Relaxed point defects in GeI2Sr3 (C2/m)

Each is one defect in a periodic cell, named by the atoms that it adds and removes. Nearby atoms may have rearranged, and its site needn't be the most stable one. Unless it was free, the lattice is the bulk crystal's, which may come from another functional.

I in place of one Sr atom (Ge8I17Sr23, charge -3), relaxed in r2SCAN:
48
Lattice="6.8864 -7.1308 -7.9277 6.8864 7.1308 -7.9277 9.6179 -7.1308 7.9362" pbc="T T T"
I 11.509 0.148 -12.488
I 16.95 -2.606 -12.167
Sr 13.734 -2.71 -9.752
Sr 17.844 -4.478 -9.634
Sr 9.917 0.037 -9.616
Sr 9.498 4.604 -9.623
Sr 9.374 -4.274 -9.385
Ge 11.249 -2.259 -8.205
Ge 11.028 2.459 -8.057
Ge 15.254 -4.741 -8.008
I 11.006 -7.03 -7.91
Sr 12.619 -4.315 -6.453
Sr 12.06 0.027 -6.421
Sr 8.43 2.611 -6.41
Sr 16.265 -7.069 -6.336
Sr 7.832 -6.96 -6.345
Sr 16.7 -2.631 -6.322
I 10.208 -4.429 -4.289
I 5.709 2.178 -4.172
I 13.758 -7.084 -4.023
I 13.86 -2.133 -4.002
I 17.712 -9.262 -3.915
I 17.698 -4.783 -3.941
I 5.296 -2.083 -3.917
I 9.799 0.147 -3.924
I 7.939 -7.02 -3.006
Sr 14.959 -9.68 -1.705
Sr 11.121 -6.975 -1.716
Sr 14.976 -4.428 -1.7
Sr 6.7 -4.313 -1.739
Sr 10.891 -2.535 -1.741
Sr 7.211 0.055 -1.725
Sr 15.436 0.059 -1.737
I 16.478 -7.058 -0.179
I 12.369 0.03 -0.181
Ge 16.346 -11.85 -0.123
Ge 12.318 -9.357 -0.105
Ge 8.301 -2.298 -0.071
Ge 12.36 -4.656 -0.048
Ge 16.518 -2.332 -0.027
I 8.377 -7.014 0.696
Sr 13.897 -11.417 1.525
Sr 13.486 -7.048 1.529
Sr 5.706 -2.612 1.555
Sr 13.922 -2.611 1.568
Sr 9.837 -4.318 1.666
I 6.918 -4.827 3.914
I 11.18 -6.962 4.028

I in place of one Sr atom (Ge8I17Sr23, charge -2, atomic moments summing to 0.4 μB), loosely relaxed in r2SCAN:
48
Lattice="6.8864 -7.1308 -7.9277 6.8864 7.1308 -7.9277 9.6179 -7.1308 7.9362" pbc="T T T"
I 11.512 0.171 -12.464
I 16.967 -2.575 -12.19
Sr 17.825 -4.454 -9.652
Sr 13.689 -2.694 -9.672
Sr 9.482 -4.412 -9.617
Sr 9.856 0.048 -9.62
Sr 9.502 4.58 -9.63
Ge 11.147 -2.322 -8.17
Ge 15.229 -4.725 -8.004
Ge 11.015 2.425 -8.046
Ge 6.915 4.836 -7.956
I 11.03 -7.056 -7.947
Sr 16.27 -7.068 -6.353
Sr 12.626 -4.387 -6.402
Sr 12.031 0.031 -6.378
Sr 8.425 2.633 -6.393
Sr 7.939 -6.975 -6.31
Sr 16.721 -2.634 -6.319
I 10.175 -4.448 -4.294
I 5.604 2.235 -4.097
I 13.768 -7.08 -4.026
I 13.843 -2.123 -3.989
I 17.737 -9.264 -3.939
I 17.679 -4.792 -3.932
I 5.299 -2.088 -3.928
I 9.758 0.167 -3.934
I 7.908 -7.039 -2.963
Sr 10.888 -2.532 -1.751
Sr 14.981 -9.638 -1.739
Sr 11.127 -6.975 -1.722
Sr 14.973 -4.408 -1.695
Sr 6.687 -4.32 -1.729
Sr 7.211 0.052 -1.73
Sr 15.465 0.076 -1.712
Ge 16.489 -11.823 -0.151
I 12.394 0.078 -0.206
Ge 12.354 -9.369 -0.11
I 16.461 -7.039 -0.143
Ge 12.359 -4.65 -0.05
Ge 8.298 -2.296 -0.075
I 8.343 -7.035 0.712
Sr 13.947 -11.407 1.517
Sr 13.481 -7.034 1.533
Sr 9.828 -4.326 1.649
Sr 5.717 -2.627 1.553
Sr 13.911 -2.572 1.555
I 6.921 -4.826 3.942
I 11.149 -6.989 4.004

Ge in place of one Sr atom (Ge9I16Sr23, charge +2), loosely relaxed in r2SCAN:
48
Lattice="6.8864 -7.1308 -7.9277 6.8864 7.1308 -7.9277 9.6179 -7.1308 7.9362" pbc="T T T"
I 16.482 -2.244 -11.835
I 12.374 0.015 -11.846
Sr 9.64 -4.778 -9.993
Sr 13.714 -2.641 -9.59
Sr 9.788 0.048 -9.559
Sr 9.495 4.472 -9.551
Sr 17.726 -4.492 -9.537
Ge 10.935 -2.564 -7.965
Ge 7.051 -4.679 -7.949
Ge 15.051 -4.708 -7.863
I 15.043 -0.018 -7.887
Ge 10.996 2.313 -7.901
Ge 6.895 4.843 -7.873
I 19.326 -7.034 -7.839
Ge 8.762 -3.19 -7.411
Sr 16.213 -7.142 -6.287
Sr 8.088 -7.154 -6.168
Sr 16.644 -2.62 -6.239
Sr 12.035 0.04 -6.191
Sr 8.403 2.613 -6.24
Sr 12.511 -4.642 -6.122
I 17.876 -4.919 -3.956
I 13.714 -2.181 -3.968
I 5.563 2.26 -3.965
I 17.894 -9.356 -3.926
I 13.752 -7.169 -3.944
I 9.711 -5.042 -3.92
I 5.269 -2.128 -3.813
I 9.736 0.176 -3.816
Sr 14.954 -9.602 -1.663
Sr 6.715 -4.466 -1.681
Sr 10.811 -2.635 -1.684
Sr 11.264 -7.093 -1.595
Sr 14.961 -4.44 -1.611
Sr 7.172 -0.02 -1.638
Sr 15.382 -0.049 -1.615
I 16.442 -7.042 -0.054
Ge 12.403 -9.518 0.037
Ge 12.37 -4.704 0.038
Ge 8.233 -2.378 0.009
I 4.118 -0.008 -0.002
Sr 13.494 -7.091 1.64
Sr 9.754 -4.471 1.653
Sr 5.666 -2.677 1.672
Sr 13.865 -2.582 1.679
Sr 13.882 -11.492 1.789
I 10.898 -7.135 3.939
I 6.959 -4.895 4.039

Ge in place of one Sr atom (Ge9I16Sr23, charge -2), relaxed in r2SCAN:
48
Lattice="6.8864 -7.1308 -7.9277 6.8864 7.1308 -7.9277 9.6179 -7.1308 7.9362" pbc="T T T"
I 12.379 0.163 -11.973
I 16.533 -2.273 -11.868
Sr 9.591 -4.629 -9.884
Sr 13.643 -2.64 -9.595
Sr 9.811 0.025 -9.641
Sr 9.454 4.497 -9.553
Sr 17.715 -4.484 -9.487
Ge 10.966 -2.451 -8.276
Ge 15.056 -4.717 -7.861
Ge 10.964 2.333 -7.931
I 19.305 -7.06 -7.829
I 15.054 -0.036 -7.783
Ge 6.902 4.875 -7.838
Ge 9.106 -3.611 -6.914
Sr 16.161 -7.104 -6.261
Sr 8.195 -6.825 -6.337
Sr 12.203 -4.509 -6.335
Sr 11.882 -0.144 -6.343
Sr 8.382 2.649 -6.26
Sr 16.654 -2.66 -6.223
I 17.854 -9.272 -4
I 13.626 -2.219 -3.965
I 5.619 2.177 -4.022
I 13.676 -7.165 -3.948
I 17.745 -4.901 -3.889
I 5.275 -2.148 -3.802
I 9.767 0.167 -3.776
I 9.561 -5.227 -3.539
Sr 14.998 -9.64 -1.699
Sr 6.697 -4.497 -1.638
Sr 14.971 -4.374 -1.564
Sr 10.803 -2.661 -1.641
Sr 7.184 0 -1.62
Sr 15.449 0.091 -1.586
Sr 11.296 -7.135 -1.491
Ge 16.689 -11.774 -0.259
I 16.459 -7.05 -0.066
I 4.192 -0.113 -0.084
Ge 8.229 -2.379 0.045
Ge 12.426 -9.526 0.072
Ge 12.382 -4.694 0.101
Sr 14.189 -11.483 1.639
Sr 13.517 -7.097 1.675
Sr 9.753 -4.482 1.706
Sr 5.618 -2.704 1.668
Sr 13.919 -2.557 1.732
I 10.926 -7.162 3.898
I 6.873 -4.924 3.981

Ge in place of one Sr atom (Ge9I16Sr23, charge +1, atomic moments summing to 0.4 μB), relaxed in r2SCAN:
48
Lattice="6.8864 -7.1308 -7.9277 6.8864 7.1308 -7.9277 9.6179 -7.1308 7.9362" pbc="T T T"
I 12.378 0.04 -11.868
I 16.474 -2.246 -11.844
Sr 9.583 -4.675 -9.878
Sr 13.646 -2.666 -9.577
Sr 9.801 0.029 -9.563
Sr 17.726 -4.489 -9.533
Sr 9.488 4.467 -9.547
Ge 7.089 -4.676 -8.01
Ge 10.9 -2.558 -8.026
Ge 15.066 -4.716 -7.872
I 15.047 -0.031 -7.895
Ge 10.995 2.31 -7.903
Ge 6.895 4.829 -7.874
I 19.33 -7.047 -7.848
Ge 8.717 -3.103 -7.137
Sr 16.213 -7.133 -6.292
Sr 16.667 -2.635 -6.257
Sr 8.073 -7.123 -6.208
Sr 12.491 -4.593 -6.174
Sr 12.002 -0.02 -6.229
Sr 8.395 2.613 -6.25
I 13.751 -7.166 -3.953
I 17.88 -4.919 -3.958
I 13.713 -2.185 -3.967
I 5.546 2.221 -3.977
I 17.884 -9.329 -3.943
I 9.726 -5.063 -3.907
I 5.266 -2.141 -3.804
I 9.75 0.17 -3.8
Sr 14.981 -9.635 -1.668
Sr 6.71 -4.472 -1.667
Sr 10.812 -2.643 -1.672
Sr 11.275 -7.106 -1.592
Sr 14.961 -4.431 -1.611
Sr 7.172 -0.017 -1.633
Sr 15.428 -0.002 -1.598
I 16.444 -7.04 -0.076
Ge 12.421 -9.523 0.023
Ge 12.369 -4.711 0.037
Ge 8.232 -2.383 0.014
I 4.127 -0.015 0.006
Sr 13.496 -7.1 1.637
Sr 13.962 -11.494 1.742
Sr 9.756 -4.48 1.653
Sr 5.655 -2.688 1.669
Sr 13.879 -2.595 1.673
I 10.927 -7.134 3.934
I 6.933 -4.913 4.024

Ge in place of one Sr atom (Ge9I16Sr23, charge -1, atomic moments summing to 0.3 μB), relaxed in r2SCAN:
48
Lattice="6.8864 -7.1308 -7.9277 6.8864 7.1308 -7.9277 9.6179 -7.1308 7.9362" pbc="T T T"
I 12.377 0.152 -11.956
I 16.518 -2.264 -11.868
Sr 9.562 -4.58 -9.946
Sr 13.636 -2.65 -9.592
Sr 9.806 0.034 -9.624
Sr 9.469 4.482 -9.55
Sr 17.714 -4.488 -9.503
Ge 7.088 -4.623 -8.161
Ge 10.945 -2.469 -8.244
Ge 15.055 -4.719 -7.866
Ge 10.975 2.324 -7.924
I 19.311 -7.052 -7.836
I 15.051 -0.045 -7.79
Ge 6.913 4.872 -7.845
Ge 9.098 -3.612 -6.92
Sr 16.161 -7.103 -6.269
Sr 8.164 -6.875 -6.303
Sr 12.27 -4.511 -6.317
Sr 11.91 -0.122 -6.326
Sr 8.39 2.643 -6.262
Sr 16.661 -2.667 -6.242
I 17.841 -9.255 -4
I 13.671 -7.149 -3.956
I 13.626 -2.223 -3.958
I 5.606 2.189 -4.021
I 17.758 -4.899 -3.901
I 5.284 -2.162 -3.807
I 9.761 0.16 -3.789
I 9.556 -5.202 -3.533
Sr 14.989 -9.636 -1.707
Sr 6.709 -4.494 -1.634
Sr 14.967 -4.386 -1.559
Sr 10.805 -2.661 -1.623
Sr 7.188 -0.009 -1.625
Sr 15.464 0.085 -1.577
Sr 11.297 -7.13 -1.497
I 16.461 -7.056 -0.071
I 4.176 -0.081 -0.091
Ge 8.224 -2.377 0.047
Ge 12.429 -9.539 0.054
Ge 12.382 -4.7 0.115
Sr 14.147 -11.495 1.653
Sr 13.525 -7.115 1.662
Sr 9.742 -4.478 1.694
Sr 5.619 -2.696 1.669
Sr 13.922 -2.551 1.71
I 10.928 -7.162 3.902
I 6.88 -4.926 3.985

Sr in place of one I atom (Ge8I15Sr25, charge +1), relaxed in r2SCAN:
48
Lattice="6.8864 -7.1308 -7.9277 6.8864 7.1308 -7.9277 9.6179 -7.1308 7.9362" pbc="T T T"
I 16.632 -2.075 -11.951
I 12.473 0.153 -11.896
Sr 12.421 -4.761 -10.466
Sr 9.033 -4.496 -9.688
Sr 17.726 -4.481 -9.69
Sr 9.924 -0.01 -9.654
Sr 9.495 4.451 -9.618
Sr 13.98 -2.034 -9.508
Ge 14.96 -4.762 -8.27
Ge 11.098 -2.541 -8.283
Ge 10.991 2.319 -7.92
Sr 7.988 -7.125 -6.359
Sr 16.166 -7.1 -6.366
Sr 12.512 -4.524 -6.404
Sr 8.443 -2.684 -6.386
Sr 16.6 -2.726 -6.303
Sr 12.044 -0.079 -6.346
Sr 8.354 2.648 -6.265
I 13.718 -7.067 -4.025
I 9.653 -4.904 -4.01
I 17.816 -4.949 -4.004
I 5.506 -2.279 -3.962
I 13.728 -2.28 -4.035
I 9.678 -0.245 -4.04
I 17.692 -9.183 -3.905
Sr 15.003 -4.509 -1.655
Sr 7.348 -0.418 -1.682
Sr 14.851 -9.76 -1.639
Sr 11.316 -7.089 -1.597
Sr 6.723 -4.549 -1.618
Sr 10.913 -2.723 -1.612
Sr 15.318 -0.038 -1.629
I 4.152 0.007 -0.215
Ge 16.344 -11.88 0.042
Ge 12.27 -9.527 0.019
I 16.523 -7.177 -0.028
Ge 12.454 -4.759 0.047
Ge 16.537 -2.373 -0.047
I 12.324 -0.019 0.023
Ge 8.318 -2.517 0.108
I 8.365 -6.958 0.327
Sr 13.797 -11.626 1.696
Sr 13.493 -7.142 1.688
Sr 5.647 -2.702 1.666
Sr 14.011 -2.666 1.702
Sr 9.948 -4.449 1.812
I 10.914 -7.194 3.967
I 6.777 -4.977 3.997

Sr in place of one I atom (Ge8I15Sr25, charge +3), relaxed in r2SCAN:
48
Lattice="6.8864 -7.1308 -7.9277 6.8864 7.1308 -7.9277 9.6179 -7.1308 7.9362" pbc="T T T"
I 16.633 -2.163 -11.908
I 12.441 0.037 -11.941
Sr 13.768 -2.596 -9.7
Sr 9.479 -4.396 -9.636
Sr 17.828 -4.42 -9.608
Sr 9.974 -0.012 -9.646
Sr 9.441 4.518 -9.62
Ge 11.171 -2.401 -8.061
Ge 15.286 -4.682 -8.009
Ge 10.974 2.389 -7.996
I 19.243 -7.089 -7.932
Ge 6.88 -4.441 -7.877
Ge 6.894 4.829 -7.903
Sr 16.229 -7.104 -6.351
Sr 12.738 -4.51 -6.359
Sr 12.134 -0.001 -6.412
Sr 8.034 -7.063 -6.321
Sr 16.719 -2.596 -6.308
Sr 20.709 -4.617 -6.167
Sr 8.457 2.736 -6.239
Sr 9.032 -2.904 -6.067
I 9.621 -0.08 -4.072
I 17.817 -9.29 -3.99
I 13.786 -7.129 -4.023
I 17.883 -4.892 -4.005
I 13.756 -2.195 -4.003
I 5.532 2.204 -4.007
I 9.76 -5.117 -3.854
I 5.404 -2.131 -3.919
Sr 14.843 -10.015 -2.222
Sr 6.725 -4.479 -1.704
Sr 14.964 -4.365 -1.673
Sr 10.832 -2.557 -1.711
Sr 7.2 0.074 -1.694
Sr 11.443 -7.072 -1.61
Sr 15.33 0.041 -1.531
I 8.338 -7.102 -0.054
Ge 8.208 -2.328 -0.071
I 4.117 0.082 -0.098
Ge 12.367 -4.606 0.001
Ge 12.691 -9.371 0.057
Sr 15.629 -8.712 0.823
Sr 5.592 -2.572 1.549
Sr 9.676 -4.396 1.572
Sr 13.937 -2.563 1.706
Sr 13.024 -6.777 1.914
I 6.693 -5.109 3.832
I 10.729 -7.045 4.078

Sr in place of one I atom (Ge8I15Sr25, charge +2, atomic moments summing to 0.2 μB), relaxed in r2SCAN:
48
Lattice="6.8864 -7.1308 -7.9277 6.8864 7.1308 -7.9277 9.6179 -7.1308 7.9362" pbc="T T T"
I 16.616 -2.081 -11.976
I 12.471 0.162 -11.904
Sr 12.368 -4.805 -10.132
Sr 8.96 -4.467 -9.714
Sr 17.724 -4.493 -9.714
Sr 9.92 -0.005 -9.659
Sr 14.021 -1.99 -9.562
Sr 9.472 4.435 -9.618
Ge 14.944 -4.765 -8.303
Ge 11.11 -2.554 -8.316
I 6.906 -0.049 -7.93
Ge 11.008 2.319 -7.942
Ge 6.913 4.75 -7.943
Sr 7.985 -7.109 -6.362
Sr 16.159 -7.109 -6.385
Sr 8.442 -2.685 -6.398
Sr 12.067 -0.069 -6.368
Sr 12.519 -4.514 -6.35
Sr 16.593 -2.732 -6.323
Sr 8.403 2.64 -6.28
I 9.689 -0.238 -4.069
I 13.709 -7.049 -4.04
I 9.683 -4.892 -4.033
I 17.806 -4.941 -4.017
I 13.762 -2.289 -4.039
I 5.509 -2.208 -3.982
I 17.675 -9.157 -3.916
Sr 7.398 -0.459 -1.701
Sr 14.832 -9.755 -1.65
Sr 11.318 -7.079 -1.599
Sr 6.732 -4.543 -1.631
Sr 15.011 -4.52 -1.619
Sr 10.938 -2.733 -1.6
Sr 15.313 -0.049 -1.615
I 4.143 -0.021 -0.237
Ge 16.326 -11.87 0.046
Ge 12.245 -9.538 -0.011
I 12.312 -0.017 0.011
Ge 12.458 -4.764 0.09
Ge 8.335 -2.532 0.101
I 8.374 -6.961 0.328
Sr 13.46 -7.198 1.645
Sr 13.774 -11.622 1.686
Sr 5.664 -2.706 1.654
Sr 13.993 -2.641 1.717
Sr 9.936 -4.45 1.824
I 10.961 -7.18 3.993
I 6.789 -4.981 3.985

Sr in place of one Ge atom (Ge7I16Sr25, charge +2, atomic moments summing to 0.5 μB), loosely relaxed in r2SCAN:
48
Lattice="6.8864 -7.1308 -7.9277 6.8864 7.1308 -7.9277 9.6179 -7.1308 7.9362" pbc="T T T"
I 16.483 -2.163 -11.862
I 12.302 -0.142 -11.821
Sr 9.554 -4.508 -9.697
Sr 17.838 -4.52 -9.627
Sr 13.639 -2.668 -9.641
Sr 9.823 -0.048 -9.523
Sr 9.437 4.51 -9.544
Ge 15.225 -4.722 -7.991
Ge 10.975 2.349 -7.995
I 10.969 -7.106 -7.939
Ge 10.952 -2.461 -7.941
Ge 6.877 4.825 -7.865
I 6.991 -0.032 -7.66
Sr 12.189 -0.003 -6.428
Sr 16.218 -7.138 -6.341
Sr 12.627 -4.504 -6.334
Sr 16.714 -2.644 -6.34
Sr 7.9 -7.087 -6.203
Sr 8.455 2.69 -6.234
Sr 20.318 -4.84 -5.869
Sr 8.98 -2.421 -5.716
I 5.737 -2.32 -4.159
I 17.921 -9.266 -4.054
I 13.776 -6.663 -3.99
I 9.698 -5.043 -3.853
I 13.713 -2.281 -3.915
I 9.8 0.171 -3.87
I 5.47 2.141 -3.905
I 17.691 -4.921 -3.841
Sr 14.492 -9.613 -2.816
Sr 6.716 -4.52 -1.677
Sr 15.376 -0.059 -1.663
Sr 11.393 -7.209 -1.596
Sr 10.895 -2.746 -1.55
Sr 7.193 -0.024 -1.62
Sr 14.972 -4.492 -1.538
I 8.315 -7.195 -0.092
Ge 12.786 -9.722 -0.046
Ge 8.238 -2.424 0.044
I 12.365 -0.087 -0.01
Sr 15.876 -10.459 0.123
Ge 12.388 -4.851 0.1
Sr 5.579 -2.682 1.613
Sr 13.537 -7.189 1.691
Sr 9.761 -4.568 1.69
Sr 13.887 -2.684 1.733
I 6.945 -5.341 3.77
I 11.029 -7.312 3.964

Sr in place of one Ge atom (Ge7I16Sr25, charge +4), relaxed in r2SCAN:
48
Lattice="6.8864 -7.1308 -7.9277 6.8864 7.1308 -7.9277 9.6179 -7.1308 7.9362" pbc="T T T"
I 16.506 -2.312 -11.914
I 12.359 -0.12 -11.939
Sr 9.805 -4.673 -9.925
Sr 9.356 4.461 -9.705
Sr 9.836 -0.042 -9.649
Sr 17.713 -4.489 -9.515
Sr 13.597 -2.645 -9.55
Ge 10.972 2.374 -8.143
I 19.267 -7.128 -7.861
Ge 15.094 -4.718 -7.907
I 15.101 -0.075 -7.878
Ge 10.576 -2.533 -7.787
Sr 7.463 -3.098 -7.548
Sr 12.069 0.116 -6.457
Sr 8.378 2.61 -6.454
Sr 12.498 -4.664 -6.353
Sr 8.041 -7.365 -6.263
Sr 16.163 -7.145 -6.283
Sr 16.672 -2.665 -6.253
Sr 20.541 -4.627 -6.084
Sr 9.678 -2.394 -4.856
I 6.18 -2.341 -4.452
I 13.558 -7.053 -4.065
I 17.783 -4.998 -3.998
I 9.692 0.625 -3.98
I 5.623 2.166 -3.996
I 13.145 -2.226 -3.945
I 17.723 -9.462 -3.816
I 9.571 -5.366 -3.821
Sr 14.538 -9.589 -2.163
Sr 6.77 -4.527 -1.732
Sr 14.804 -4.446 -1.712
Sr 7.239 -0.006 -1.655
Sr 15.354 0.038 -1.646
Sr 11.252 -7.169 -1.488
Sr 10.96 -2.731 -1.308
I 16.347 -7.11 -0.371
I 4.087 -0.071 -0.163
Ge 16.414 -2.335 -0.094
Ge 8.233 -2.412 -0.023
Ge 12.528 -9.625 0.07
Ge 12.39 -4.864 0.178
Sr 5.56 -2.688 1.515
Sr 13.59 -7.201 1.68
Sr 9.723 -4.558 1.729
Sr 13.915 -2.676 1.705
I 6.851 -5.039 3.86
I 11.007 -7.194 3.984

Sr in place of one Ge atom (Ge7I16Sr25, charge +3, atomic moments summing to 0.2 μB), loosely relaxed in r2SCAN:
48
Lattice="6.8864 -7.1308 -7.9277 6.8864 7.1308 -7.9277 9.6179 -7.1308 7.9362" pbc="T T T"
I 16.53 -2.298 -11.922
I 12.365 -0.205 -11.821
Sr 9.64 -4.617 -9.944
Sr 9.343 4.495 -9.68
Sr 9.805 -0.059 -9.622
Sr 17.749 -4.508 -9.536
Sr 13.557 -2.662 -9.544
Ge 10.95 2.372 -8.136
I 19.263 -7.143 -7.9
Ge 15.112 -4.712 -7.923
I 15.115 -0.086 -7.892
Ge 10.551 -2.546 -7.788
Sr 7.361 -3.258 -7.53
Sr 12.057 0.098 -6.461
Sr 8.346 2.632 -6.454
Sr 12.49 -4.664 -6.372
Sr 16.178 -7.137 -6.306
Sr 16.738 -2.673 -6.294
Sr 7.992 -7.271 -6.22
Sr 20.579 -4.705 -5.996
Sr 9.601 -2.413 -4.896
I 6.141 -2.292 -4.38
I 17.888 -9.299 -4.053
I 13.582 -7.042 -4.076
I 17.768 -4.963 -3.98
I 13.075 -2.265 -3.964
I 9.658 0.611 -3.999
I 5.579 2.173 -3.979
I 9.607 -5.356 -3.736
Sr 14.664 -9.615 -2.249
Sr 6.749 -4.532 -1.726
Sr 14.818 -4.412 -1.692
Sr 7.224 -0.01 -1.657
Sr 11.319 -7.224 -1.482
Sr 15.479 0.259 -1.495
Sr 10.944 -2.776 -1.33
I 16.356 -7.137 -0.356
I 4.078 -0.043 -0.192
Ge 16.412 -2.293 -0.071
Ge 12.644 -9.696 0.042
Ge 8.227 -2.419 -0.016
Ge 12.395 -4.884 0.184
Sr 5.542 -2.674 1.505
Sr 13.613 -7.228 1.679
Sr 9.728 -4.564 1.743
Sr 13.898 -2.659 1.709
I 6.81 -5.052 3.833
I 11.001 -7.245 3.941

Sr in place of one Ge atom (Ge7I16Sr25, charge +1, atomic moments summing to 0.7 μB), loosely relaxed in r2SCAN:
48
Lattice="6.8864 -7.1308 -7.9277 6.8864 7.1308 -7.9277 9.6179 -7.1308 7.9362" pbc="T T T"
I 16.431 -2.152 -11.873
I 12.322 -0.087 -11.793
Sr 9.521 -4.503 -9.683
Sr 17.85 -4.493 -9.659
Sr 13.657 -2.669 -9.659
Sr 9.831 -0.034 -9.517
Sr 9.434 4.518 -9.543
Ge 15.229 -4.723 -8
Ge 10.979 -2.448 -7.965
Ge 10.976 2.36 -7.981
I 10.984 -7.1 -7.933
Ge 6.875 4.811 -7.871
I 6.978 -0.06 -7.691
Sr 16.215 -7.137 -6.35
Sr 12.198 0 -6.425
Sr 7.848 -6.991 -6.265
Sr 12.633 -4.498 -6.339
Sr 16.738 -2.651 -6.343
Sr 8.445 2.691 -6.237
Sr 20.318 -4.902 -5.921
Sr 8.998 -2.451 -5.722
I 17.954 -9.222 -4.081
I 5.726 -2.311 -4.131
I 13.781 -6.686 -4
I 13.72 -2.292 -3.914
I 9.79 0.164 -3.859
I 5.464 2.129 -3.906
I 9.723 -5.051 -3.812
I 17.694 -4.935 -3.85
Sr 14.514 -9.63 -2.766
Sr 6.718 -4.514 -1.677
Sr 11.408 -7.224 -1.607
Sr 7.189 -0.039 -1.628
Sr 15.37 0.015 -1.593
Sr 14.968 -4.484 -1.536
Sr 10.886 -2.761 -1.548
I 8.33 -7.196 -0.087
I 12.287 -0.102 -0.076
Ge 12.783 -9.725 -0.027
Ge 12.386 -4.86 0.113
Ge 8.233 -2.435 0.06
Sr 15.908 -10.549 0.16
Sr 5.575 -2.674 1.642
Sr 13.537 -7.195 1.698
Sr 9.763 -4.572 1.709
Sr 13.891 -2.66 1.71
I 6.939 -5.344 3.772
I 11.022 -7.323 3.961

I in place of one Ge atom (Ge15I33Sr48, charge +3), relaxed in r2SCAN:
96
Lattice="16.5043 0 0.0085 -2.7603 14.2617 7.9298 -2.7603 -14.2617 7.9298" pbc="T T T"
Sr 9.332 -0.015 1.642
Sr 13.882 -2.665 1.685
Sr 5.671 -2.645 1.664
Sr 5.679 2.612 1.682
Sr 1.201 -0.313 1.775
Sr 13.557 2.687 1.841
I 15.097 0.116 3.832
I 2.675 2.183 3.85
I -1.242 4.851 3.795
I -1.374 -4.952 3.957
I 6.862 -4.935 3.965
I 2.742 -2.256 4.005
I 11.012 -2.193 3.964
I 6.849 0.007 3.959
I 10.955 2.21 3.988
I 6.869 4.919 3.962
I 11.006 7.087 3.975
I 2.796 7.166 3.987
Sr 11.979 -9.502 6.106
Sr 4.023 -9.754 6.265
Sr 0.279 -7.112 6.287
Sr 8.47 -7.098 6.295
Sr 3.976 -4.519 6.292
Sr 12.214 -4.485 6.274
Sr -0.165 -2.663 6.298
Sr 8.08 -2.638 6.275
Sr 4.411 -0.01 6.327
Sr 12.66 -0.011 6.317
Sr -0.161 2.628 6.276
Sr 8.074 2.628 6.3
Sr 3.981 4.473 6.285
Sr 12.189 4.49 6.321
Sr 0.287 7.123 6.304
Sr 8.516 7.117 6.315
Sr 12.198 9.692 6.284
Sr 3.977 9.778 6.285
I 1.283 -14.216 7.921
I 9.7 -14.217 7.947
I -2.76 -11.857 7.93
Ge 5.492 -11.874 7.934
Ge 1.36 -9.536 7.933
Ge 9.623 -9.535 7.937
I -2.76 -7.24 7.928
I 5.492 -7.151 7.936
Ge 1.368 -4.769 7.944
Ge 9.616 -4.769 7.925
Ge -2.761 -2.402 7.931
Ge 5.491 -2.41 7.936
I 1.361 -0.013 7.919
I 9.622 -0.011 7.949
Ge -2.761 2.379 7.929
Ge 5.491 2.377 7.933
Ge 1.376 4.736 7.909
I -2.761 7.119 7.93
I 5.492 7.126 7.932
Ge 1.365 9.522 7.933
Ge 9.618 9.522 7.933
Ge -2.761 11.882 7.929
Ge 5.491 11.888 7.934
Ge 9.607 4.737 7.959
Sr 6.572 -0.009 9.541
Sr -1.206 4.49 9.546
Sr 6.96 -9.755 9.604
Sr 2.513 -7.098 9.574
Sr 10.706 -7.112 9.581
Sr -1.231 -4.485 9.595
Sr 7.008 -4.518 9.579
Sr 11.147 -2.662 9.571
Sr 2.902 -2.638 9.595
Sr -1.677 -0.011 9.552
Sr 2.909 2.628 9.567
Sr 11.144 2.629 9.592
Sr 7.001 4.474 9.582
Sr 2.468 7.117 9.552
Sr 10.695 7.123 9.564
Sr -1.215 9.692 9.583
Sr 7.006 9.777 9.583
Sr -0.997 -9.503 9.761
I 12.355 -4.951 11.909
I 4.118 -4.936 11.903
I 8.24 -2.253 11.865
I -0.03 -2.192 11.906
I 4.135 0.005 11.91
I 0.03 2.21 11.879
I 4.114 4.918 11.906
I -0.022 7.085 11.892
I 8.185 7.165 11.878
I -4.113 0.118 12.037
I 8.308 2.183 12.017
I 12.224 4.852 12.073
Sr -2.573 2.687 14.026
Sr 9.782 -0.312 14.093
Sr -2.9 -2.665 14.183
Sr 5.311 -2.645 14.205
Sr 1.652 -0.014 14.226
Sr 5.305 2.612 14.186
